Relaxed structures from a DFT study of C on O's site next to In on Hf's site in HfO2 (P21/c); at a 3-fold site of O

They can include metastable forms, forms that only their symmetry keeps from distorting, and reference structures, such as a clean host or a free molecule. Many lattices were held, and may come from another functional. Learned potentials proposed many of the starting structures, and made any amorphous part.

A supercell with the defect (1 C, 31 Hf, 1 In and 63 O atoms, charge +3), relaxed in r2SCAN:
96
Lattice="1.7293 0 -10.4475 9.3624 0 5.2101 -5.1136 -10.3633 0.0068" pbc="T T T"
Hf -2.607 -10.345 -8.845
O 4.364 -0.755 -8.715
O -0.786 -5.823 -8.6
In -0.237 -7.788 -8.488
O 1.027 -3.803 -7.897
O 1.226 -9.127 -7.818
O 1.556 -1.326 -7.699
O 1.53 -6.472 -7.599
O -1.546 -9.153 -7.399
O 3.339 -4.326 -7.031
Hf 5.073 -5.362 -6.788
Hf 5.175 -0.231 -6.757
Hf -0.054 -5.301 -6.687
Hf 2.265 -7.966 -6.272
Hf 2.198 -2.807 -6.275
Hf 7.289 -2.842 -6.344
O -1.17 -6.925 -6.093
O 3.867 -1.623 -6.062
O 4.026 -6.935 -6.022
O 5.688 -3.931 -5.359
O 0.654 -9.109 -5.339
O 0.619 -3.894 -5.281
O 6.061 -9.11 -5.235
O 6.236 -1.268 -5.159
O 6.361 -6.473 -5.14
O 1.118 -6.435 -5.075
O 1.102 -1.246 -5.115
O -2.155 -8.708 -4.502
O 2.996 -8.638 -4.393
O 2.946 -3.446 -4.425
O 7.97 -3.405 -4.421
Hf -0.441 -7.566 -4.167
Hf 4.659 -2.36 -4.155
Hf 9.706 -2.436 -4.163
Hf 4.706 -7.543 -4.123
Hf -0.457 -2.381 -4.118
Hf -3.381 -10.168 -3.705
Hf 1.775 -10.164 -3.736
Hf 1.779 -4.974 -3.699
Hf 6.83 -4.925 -3.689
O -1.642 -6.041 -3.492
O 3.522 -6.034 -3.448
O 3.46 -0.864 -3.43
O 8.637 -0.868 -3.449
O 0.208 -9.04 -2.776
O 5.325 -9.055 -2.678
O 0.163 -3.865 -2.696
O 5.26 -3.814 -2.723
O 0.686 -6.507 -2.52
O 5.808 -6.513 -2.527
O 0.698 -1.362 -2.496
O 5.789 -1.321 -2.542
O -2.692 -9.534 -1.759
O 2.502 -9.525 -1.842
O 2.485 -4.344 -1.798
O 7.542 -4.27 -1.738
Hf -0.887 -5.352 -1.61
Hf 4.235 -5.353 -1.551
Hf 4.176 -0.222 -1.586
Hf 9.307 -0.223 -1.514
Hf 1.386 -7.999 -1.209
Hf 6.391 -7.953 -1.08
Hf 1.332 -2.85 -1.055
Hf 6.409 -2.747 -1.08
O -1.898 -7.188 -1.027
O 3.037 -6.889 -0.85
O 3.05 -1.763 -0.833
O 8.144 -1.707 -0.788
O -0.42 -8.889 -0.286
O 4.84 -9.098 -0.109
O -0.239 -4.047 -0.08
O 4.853 -3.883 -0.115
C -1.072 -7.662 -0.006
O -0.024 -6.661 0.033
O 5.346 -6.427 0.062
O 0.203 -1.328 0.117
O 5.324 -1.101 0.085
O 2.006 -8.658 0.716
O 2.023 -3.446 0.861
O 7.131 -3.381 0.866
Hf 3.724 -7.552 1.027
Hf 3.758 -2.376 1.06
Hf 5.997 -4.947 1.473
Hf 0.966 -10.151 1.579
Hf 0.791 -5.03 1.593
O 2.529 -6.079 1.779
O 7.767 -0.85 1.833
O 4.401 -9.013 2.484
O 4.421 -3.862 2.474
O 4.884 -6.515 2.629
O 4.91 -1.373 2.705
O 1.761 -9.48 3.471
O 6.681 -4.446 3.451
Hf 8.512 -0.27 3.704
Hf 5.491 -7.938 3.948
O 7.317 -1.807 4.349

A supercell with the defect (1 C, 31 Hf, 1 In and 63 O atoms, charge +3), relaxed in HSE06:
96
Lattice="1.7293 0 -10.4475 9.3624 0 5.2101 -5.1136 -10.3633 0.0068" pbc="T T T"
Hf -2.607 -10.348 -8.836
O 4.349 -0.781 -8.683
O -0.813 -5.852 -8.567
In -0.202 -7.791 -8.496
O 1.035 -3.806 -7.903
O 1.239 -9.141 -7.816
O 1.549 -1.319 -7.687
O 1.522 -6.47 -7.594
O -1.53 -9.126 -7.43
O 3.349 -4.307 -7.05
Hf 5.069 -5.362 -6.789
Hf 5.175 -0.235 -6.752
Hf -0.06 -5.303 -6.688
Hf 2.273 -7.97 -6.271
Hf 2.202 -2.805 -6.273
Hf 7.292 -2.846 -6.342
O -1.185 -6.904 -6.066
O 4.01 -6.91 -5.999
O 3.856 -1.608 -6.04
O 5.697 -3.928 -5.366
O 0.668 -9.106 -5.345
O 0.627 -3.892 -5.288
O 6.089 -9.112 -5.235
O 6.224 -1.27 -5.151
O 6.346 -6.474 -5.139
O 1.111 -6.437 -5.071
O 1.09 -1.248 -5.106
O -2.143 -8.729 -4.526
O 3.018 -8.665 -4.419
O 2.956 -3.464 -4.444
O 7.986 -3.434 -4.443
Hf -0.445 -7.567 -4.171
Hf 4.653 -2.36 -4.153
Hf 9.698 -2.436 -4.161
Hf 4.704 -7.539 -4.122
Hf -0.458 -2.383 -4.119
Hf -3.374 -10.166 -3.709
Hf 1.78 -10.164 -3.736
Hf 1.78 -4.976 -3.701
Hf 6.832 -4.925 -3.687
O -1.655 -6.061 -3.474
O 3.506 -6.057 -3.427
O 3.448 -0.882 -3.412
O 8.621 -0.894 -3.422
O 0.223 -9.043 -2.788
O 5.336 -9.058 -2.68
O 0.171 -3.871 -2.702
O 5.265 -3.819 -2.73
O 0.679 -6.506 -2.522
O 5.793 -6.509 -2.522
O 0.687 -1.361 -2.487
O 5.777 -1.32 -2.534
O 2.52 -9.499 -1.866
O -2.682 -9.516 -1.783
O 2.495 -4.324 -1.817
O 7.559 -4.239 -1.763
Hf -0.887 -5.354 -1.616
Hf 4.227 -5.354 -1.55
Hf 4.171 -0.221 -1.587
Hf 9.302 -0.22 -1.51
Hf 1.386 -7.997 -1.215
Hf 6.398 -7.949 -1.083
Hf 1.336 -2.853 -1.053
Hf 6.415 -2.746 -1.08
O -1.912 -7.174 -1.002
O 3.016 -6.867 -0.826
O 3.037 -1.742 -0.811
O 8.126 -1.678 -0.76
O -0.422 -8.869 -0.314
O 4.849 -9.092 -0.115
O -0.226 -4.049 -0.086
O 4.863 -3.879 -0.121
C -1.065 -7.653 -0.007
O -0.028 -6.663 0.021
O 5.334 -6.431 0.065
O 0.191 -1.329 0.129
O 5.311 -1.096 0.096
O 2.013 -8.682 0.695
O 2.036 -3.462 0.843
O 7.146 -3.404 0.843
Hf 3.716 -7.553 1.025
Hf 3.758 -2.374 1.061
Hf 6.001 -4.948 1.472
Hf 0.98 -10.158 1.587
Hf 0.8 -5.021 1.597
O 2.516 -6.098 1.801
O 7.753 -0.88 1.861
O 4.413 -9.015 2.476
O 4.431 -3.866 2.467
O 4.872 -6.514 2.634
O 4.901 -1.376 2.717
O 1.786 -9.456 3.447
O 6.696 -4.424 3.43
Hf 8.511 -0.275 3.707
Hf 5.492 -7.938 3.94
O 7.302 -1.784 4.375

A supercell with the defect (1 C, 31 Hf, 1 In and 63 O atoms, charge +3), relaxed in PBEsol:
96
Lattice="1.7293 0 -10.4475 9.3624 0 5.2101 -5.1136 -10.3633 0.0068" pbc="T T T"
Hf -2.61 -10.341 -8.845
O 4.36 -0.756 -8.709
O -0.784 -5.823 -8.597
In -0.252 -7.799 -8.505
O 1.03 -3.801 -7.895
O 1.225 -9.124 -7.815
O 1.556 -1.328 -7.702
O 1.536 -6.47 -7.601
O -1.547 -9.158 -7.387
O 3.345 -4.324 -7.032
Hf 5.078 -5.369 -6.785
Hf 5.175 -0.233 -6.754
Hf -0.05 -5.312 -6.688
Hf 2.258 -7.968 -6.274
Hf 2.198 -2.812 -6.275
Hf 7.286 -2.844 -6.344
O -1.177 -6.922 -6.085
O 3.866 -1.625 -6.058
O 4.022 -6.936 -6.022
O 5.69 -3.931 -5.357
O 0.653 -9.109 -5.335
O 0.622 -3.896 -5.28
O 6.051 -9.115 -5.239
O 6.237 -1.268 -5.159
O 6.355 -6.472 -5.142
O 1.117 -6.435 -5.078
O 1.102 -1.246 -5.117
O -2.155 -8.706 -4.498
O 2.997 -8.638 -4.394
O 2.95 -3.447 -4.426
O 7.976 -3.408 -4.425
Hf -0.441 -7.562 -4.164
Hf 4.662 -2.355 -4.155
Hf 9.709 -2.431 -4.162
Hf 4.705 -7.539 -4.124
Hf -0.454 -2.376 -4.12
Hf -3.384 -10.162 -3.706
Hf 1.773 -10.159 -3.737
Hf 1.777 -4.969 -3.7
Hf 6.829 -4.922 -3.688
O -1.645 -6.039 -3.489
O 3.52 -6.033 -3.448
O 3.456 -0.864 -3.43
O 8.636 -0.868 -3.447
O 0.209 -9.039 -2.773
O 5.328 -9.052 -2.679
O 0.165 -3.864 -2.695
O 5.261 -3.811 -2.721
O 0.686 -6.507 -2.522
O 5.807 -6.512 -2.528
O 0.696 -1.362 -2.499
O 5.787 -1.32 -2.543
O -2.693 -9.534 -1.761
O 2.507 -9.526 -1.844
O 2.487 -4.344 -1.8
O 7.547 -4.268 -1.743
Hf -0.885 -5.351 -1.614
Hf 4.239 -5.356 -1.551
Hf 4.176 -0.226 -1.587
Hf 9.311 -0.227 -1.514
Hf 1.389 -8.003 -1.212
Hf 6.389 -7.955 -1.079
Hf 1.33 -2.855 -1.054
Hf 6.407 -2.752 -1.082
O -1.902 -7.19 -1.029
O 3.037 -6.888 -0.852
O 3.047 -1.761 -0.831
O 8.142 -1.705 -0.786
O -0.421 -8.889 -0.283
O 4.841 -9.098 -0.109
O -0.236 -4.048 -0.078
O 4.853 -3.883 -0.114
C -1.068 -7.659 -0.017
O -0.031 -6.664 0.028
O 5.343 -6.426 0.061
O 0.205 -1.328 0.115
O 5.322 -1.1 0.084
O 2.008 -8.655 0.712
O 2.027 -3.447 0.86
O 7.136 -3.383 0.86
Hf 3.726 -7.545 1.027
Hf 3.761 -2.37 1.061
Hf 5.996 -4.94 1.472
Hf 0.964 -10.145 1.579
Hf 0.793 -5.023 1.598
O 2.531 -6.077 1.782
O 7.762 -0.853 1.834
O 4.398 -9.012 2.482
O 4.423 -3.86 2.476
O 4.884 -6.516 2.628
O 4.909 -1.371 2.704
O 6.684 -4.441 3.446
O 1.76 -9.478 3.465
Hf 8.511 -0.274 3.705
Hf 5.484 -7.944 3.949
O 7.314 -1.805 4.352

A supercell with the defect (1 C, 31 Hf, 1 In and 63 O atoms, charge +3), relaxed in RPBE:
96
Lattice="1.7293 0 -10.4475 9.3624 0 5.2101 -5.1136 -10.3633 0.0068" pbc="T T T"
Hf 0.351 -2.434 -9.376
Hf -2.601 -10.34 -8.858
O -0.741 -5.776 -8.65
In -0.3 -7.789 -8.502
O 1.014 -3.792 -7.884
O 1.21 -9.098 -7.823
O 1.573 -1.332 -7.711
O 1.545 -6.472 -7.609
O -1.567 -9.19 -7.356
O 3.32 -4.362 -6.991
Hf 5.077 -5.364 -6.787
Hf 5.177 -0.222 -6.764
Hf -0.051 -5.303 -6.686
Hf 2.253 -7.957 -6.273
Hf 2.195 -2.807 -6.273
Hf 7.287 -2.837 -6.346
O -1.154 -6.954 -6.126
O 4.061 -6.987 -6.066
O 3.885 -1.646 -6.102
O 0.634 -9.112 -5.328
O 0.607 -3.901 -5.268
O 5.674 -3.938 -5.349
O 6.032 -9.108 -5.228
O 6.252 -1.262 -5.173
O 6.387 -6.473 -5.137
O 1.128 -6.431 -5.082
O 1.116 -1.24 -5.125
O -2.18 -8.669 -4.457
O 2.924 -3.407 -4.387
O 7.94 -3.353 -4.381
O 2.96 -8.588 -4.348
Hf -0.44 -7.564 -4.159
Hf 4.665 -2.356 -4.158
Hf 4.707 -7.548 -4.124
Hf -0.459 -2.377 -4.117
Hf -3.39 -10.168 -3.698
Hf 1.772 -10.163 -3.737
Hf 1.778 -4.972 -3.695
Hf 6.832 -4.925 -3.687
O -1.62 -5.999 -3.524
O 3.553 -5.988 -3.492
O 3.479 -0.827 -3.463
O 8.672 -0.818 -3.497
O 0.191 -9.035 -2.758
O 5.313 -9.05 -2.673
O 0.149 -3.857 -2.684
O 5.25 -3.804 -2.714
O 5.804 -1.323 -2.555
O 0.697 -6.508 -2.518
O 5.827 -6.521 -2.534
O 0.71 -1.367 -2.506
O 2.47 -9.575 -1.799
O 2.459 -4.389 -1.756
O -2.721 -9.572 -1.712
O 7.509 -4.324 -1.694
Hf 4.243 -5.351 -1.553
Hf -0.893 -5.349 -1.604
Hf 4.176 -0.222 -1.586
Hf 9.313 -0.226 -1.519
Hf 1.389 -8.002 -1.202
Hf 6.382 -7.956 -1.071
O -1.881 -7.219 -1.066
Hf 1.327 -2.85 -1.054
Hf 6.404 -2.746 -1.08
O 3.076 -6.936 -0.897
O 3.076 -1.805 -0.874
O 8.177 -1.761 -0.836
O -0.427 -8.913 -0.245
O 4.827 -9.106 -0.099
O -0.252 -4.053 -0.066
O 4.837 -3.888 -0.105
C -1.08 -7.674 -0.013
O -0.033 -6.67 0.044
O 5.359 -6.419 0.059
O 0.216 -1.323 0.101
O 5.342 -1.099 0.069
O 1.987 -8.612 0.752
O 1.995 -3.404 0.902
O 7.1 -3.333 0.91
Hf 3.73 -7.547 1.029
Hf 3.755 -2.374 1.058
Hf 5.994 -4.941 1.475
Hf 0.947 -10.139 1.571
Hf 0.781 -5.036 1.598
O 2.552 -6.035 1.736
O 2.671 -0.692 1.667
O 7.793 -0.796 1.785
O 4.379 -9.006 2.497
O 4.406 -3.853 2.483
O 4.899 -6.518 2.621
O 4.922 -1.367 2.69
O 1.715 -9.529 3.515
O 6.649 -4.491 3.496
Hf 8.507 -0.265 3.701
Hf 5.488 -7.94 3.959
O 7.347 -1.856 4.302
